Relaxed structures from a DFT study of these cases:
- butanethiol adsorbed on chlorinated monoclinic HfO2(-111), with 2.3 terminal Cl and 6.9 bridging Cl per nm²
- the reaction Cl* + BuSH → SBu* + HCl (BuSH = butanethiol) on chlorinated monoclinic HfO2(-111), with 2.3 terminal Cl and 6.9 bridging Cl per nm²

They can include metastable forms and reference structures, such as a clean host or a free molecule. Learned potentials proposed many of the starting structures, and made any amorphous part.

A slab (C4Cl23H9Hf36O60S), relaxed in r2SCAN+rVV10 with the first 42 atoms held:
133
Lattice="11.8704 0 0 -4.9449 11.0328 0 0 0 32.5" pbc="T T F"
Cl 4.512 2.11 6
Cl -1.092 5.788 6.001
Cl 5.172 9.465 6
Cl -0.351 2.509 6.469
Cl 5.913 6.187 6.468
Cl 0.31 9.863 6.469
Cl 7.944 3.608 6.684
Cl 2.34 7.286 6.684
Cl -3.265 10.963 6.684
Cl 7.888 0.628 6.99
Cl 2.283 4.305 6.99
Cl -3.322 7.982 6.99
O 10.39 0.469 8.192
Hf 9.594 2.335 8.177
O 4.785 4.146 8.191
Hf 3.989 6.012 8.177
O -0.821 7.824 8.192
Hf -1.616 9.69 8.177
Hf 3.752 2.41 8.281
Hf -1.853 6.087 8.281
Hf 4.412 9.765 8.281
O 4.139 0.48 8.472
O -1.466 4.158 8.473
O 4.799 7.835 8.473
Hf 6.124 0.074 8.667
Hf 0.519 3.752 8.666
Hf 6.784 7.429 8.666
O 1.78 2.051 8.759
O 8.045 5.728 8.76
O 2.44 9.406 8.759
Hf 0.452 0.42 8.874
Hf 6.717 4.098 8.874
Hf 1.112 7.775 8.874
O 5.896 2.092 9.122
O 0.29 5.77 9.121
O 6.556 9.447 9.121
O -0.585 2.196 9.509
O 5.68 5.873 9.509
O 0.076 9.551 9.509
O 8.383 2.891 9.671
O 2.778 6.569 9.671
O -2.828 10.246 9.671
O 3.758 2.92 10.388
O -1.845 6.599 10.384
O 4.421 10.278 10.388
O 6.622 0.193 10.748
O 1.02 3.864 10.749
O 7.284 7.546 10.747
O 0.231 0.289 10.986
O 6.494 3.968 10.982
O 0.888 7.645 10.985
Hf 5.437 2.034 11.281
Hf -0.169 5.707 11.284
Hf 6.101 9.388 11.286
O -1.414 4.082 11.444
O 4.852 7.766 11.449
O 4.189 0.409 11.454
Hf -0.272 2.314 11.624
Hf 5.99 5.994 11.621
Hf 0.387 9.671 11.621
Hf 8.527 3.479 11.663
Hf 2.921 7.159 11.663
Hf -2.685 10.828 11.674
O 9.672 1.694 11.831
O 4.065 5.372 11.828
O -1.535 9.041 11.841
Hf 8.429 0.064 11.98
Hf 2.823 3.741 11.982
Hf -2.78 7.414 11.979
O 1.756 1.814 12.306
O 8.014 5.497 12.293
O 2.412 9.18 12.291
O 7.24 1.917 12.514
O 1.634 5.592 12.511
O -3.974 9.262 12.522
O 4.503 2.856 12.879
O -1.121 6.489 12.882
O 5.154 10.199 12.883
O -0.123 2.907 13.645
O 6.143 6.59 13.645
O 0.529 10.259 13.642
O 3.242 7.271 13.746
O 8.851 3.604 13.754
O -2.363 10.924 13.756
O 7.969 0.009 14.143
O 2.369 3.684 14.141
O -3.223 7.357 14.132
Hf 1.545 1.673 14.421
Hf 7.81 5.365 14.409
Hf 2.201 9.037 14.41
O 0.206 0.057 14.509
O 6.475 3.748 14.503
O 0.868 7.426 14.512
Hf 7.73 2.028 14.568
Hf 2.125 5.712 14.559
Hf -3.474 9.372 14.588
O 9.714 1.625 14.8
O 4.109 5.309 14.81
O -1.493 8.982 14.883
Hf 4.499 3.38 14.981
Hf -1.121 7.04 15.01
Hf 5.157 10.727 14.988
O 3.475 1.636 15.078
Hf -1.362 3.447 15.133
Hf 4.908 7.13 15.136
O 4.119 8.989 15.114
Hf -0.686 10.807 15.142
O -2.176 5.309 15.202
Cl 0.38 5.146 16.234
Cl 5.972 1.493 16.263
Cl 6.637 8.827 16.27
Cl 0.283 2.18 16.616
Cl 6.573 5.841 16.611
Cl 1.021 9.566 16.605
Cl 8.571 3.208 16.815
Cl 2.988 6.938 16.817
Cl -2.649 10.7 16.797
Cl 3.74 3.658 17.275
Cl 4.452 11.017 17.291
S -1.792 7.538 17.352
H -1.667 5.182 17.951
C -1.979 6.096 18.459
H 8.825 6 18.67
H 0.597 7.01 18.8
H 0.625 5.29 19.159
C 0.323 6.266 19.556
C -1.187 6.287 19.748
H -1.487 7.231 20.214
H -1.478 5.488 20.441
H 2.161 6.519 20.684
C 1.082 6.547 20.846
H 0.828 7.533 21.24
H 0.84 5.81 21.615

A slab (C4Cl24H10Hf36O60S), relaxed in r2SCAN+rVV10 with the first 42 atoms held:
135
Lattice="11.8704 0 0 -4.9449 11.0328 0 0 0 32.5" pbc="T T F"
Cl 4.511 2.11 6
Cl -1.092 5.788 6.001
Cl 5.171 9.465 6
Cl -0.351 2.509 6.469
Cl 5.913 6.187 6.468
Cl 0.31 9.863 6.469
Cl 7.944 3.608 6.684
Cl 2.34 7.286 6.684
Cl -3.265 10.963 6.684
Cl 7.888 0.628 6.99
Cl 2.283 4.305 6.99
Cl -3.322 7.982 6.99
O 10.39 0.469 8.192
Hf 9.594 2.335 8.177
O 4.785 4.146 8.191
Hf 3.989 6.012 8.177
O -0.821 7.824 8.192
Hf -1.616 9.69 8.177
Hf 3.752 2.41 8.281
Hf -1.853 6.087 8.281
Hf 4.413 9.765 8.281
O 4.139 0.48 8.472
O -1.466 4.158 8.473
O 4.799 7.835 8.473
Hf 6.124 0.074 8.667
Hf 0.519 3.752 8.666
Hf 6.784 7.429 8.666
O 1.78 2.051 8.759
O 8.045 5.729 8.76
O 2.44 9.406 8.759
Hf 0.452 0.42 8.874
Hf 6.717 4.098 8.874
Hf 1.112 7.775 8.874
O 5.896 2.092 9.122
O 0.29 5.77 9.121
O 6.556 9.447 9.121
O -0.585 2.196 9.509
O 5.681 5.873 9.509
O 0.076 9.551 9.509
O 8.383 2.891 9.671
O 2.777 6.569 9.671
O -2.828 10.246 9.671
O 3.759 2.921 10.388
O -1.845 6.598 10.389
O 4.42 10.276 10.388
O 6.624 0.19 10.747
O 1.019 3.868 10.747
O 7.284 7.545 10.747
O 0.23 0.289 10.985
O 6.495 3.967 10.985
O 0.889 7.643 10.985
Hf 5.438 2.032 11.283
Hf -0.166 5.71 11.284
Hf 6.098 9.387 11.284
O 4.191 0.409 11.451
O -1.413 4.087 11.451
O 4.852 7.764 11.452
Hf -0.273 2.315 11.623
Hf 5.992 5.993 11.623
Hf 0.387 9.671 11.622
Hf 8.528 3.478 11.667
Hf 2.922 7.154 11.667
Hf -2.683 10.832 11.668
O 9.672 1.692 11.828
O 4.067 5.369 11.828
O -1.538 9.046 11.829
Hf 8.43 0.062 11.981
Hf 2.824 3.739 11.982
Hf -2.782 7.417 11.981
O 1.755 1.819 12.297
O 8.02 5.498 12.295
O 2.415 9.175 12.294
O 7.239 1.909 12.515
O 1.633 5.585 12.518
O -3.973 9.263 12.517
O 4.497 2.843 12.883
O -1.108 6.522 12.884
O 5.158 10.199 12.883
O -0.123 2.905 13.643
O 6.143 6.584 13.643
O 0.535 10.258 13.642
O 8.846 3.586 13.749
O 3.238 7.262 13.751
O -2.367 10.939 13.751
O 7.975 0.001 14.143
O 2.37 3.678 14.145
O -3.234 7.356 14.145
Hf 1.546 1.677 14.413
Hf 7.812 5.355 14.412
Hf 2.208 9.032 14.411
O 0.207 0.058 14.509
O 6.474 3.738 14.504
O 0.868 7.412 14.508
Hf 7.733 2.023 14.568
Hf 2.127 5.699 14.574
Hf -3.48 9.377 14.572
O 9.717 1.623 14.808
O 4.112 5.3 14.808
O -1.496 8.977 14.816
Hf 4.5 3.368 14.99
Hf -1.105 7.046 14.988
Hf 5.159 10.724 14.993
O 3.463 1.628 15.112
Hf -1.354 3.443 15.138
O -2.141 5.305 15.112
Hf 4.912 7.12 15.138
O 4.125 8.983 15.11
Hf -0.693 10.798 15.137
Cl 5.987 1.471 16.255
Cl 0.378 5.148 16.269
Cl 6.644 8.824 16.27
Cl 0.312 2.167 16.607
Cl 6.577 5.844 16.607
Cl 0.976 9.525 16.603
Cl 8.589 3.26 16.811
Cl 2.985 6.938 16.811
Cl -2.622 10.618 16.812
Cl 3.77 3.662 17.281
Cl -1.838 7.333 17.286
Cl 4.426 11.02 17.283
H 4.602 0.857 18.727
H 6.227 0.314 19.131
H -1.129 9.549 19.078
H 6.04 2.788 19.384
C 5.314 0.748 19.556
H 0.456 8.99 19.633
C -0.483 9.448 19.951
C 5.62 2.12 20.139
H -1.481 7.316 20.33
H 4.715 2.59 20.527
C -0.22 10.81 20.574
H 3.789 0.186 20.971
H 6.338 2.044 20.958
S -1.305 8.358 21.159
H 0.461 10.704 21.424
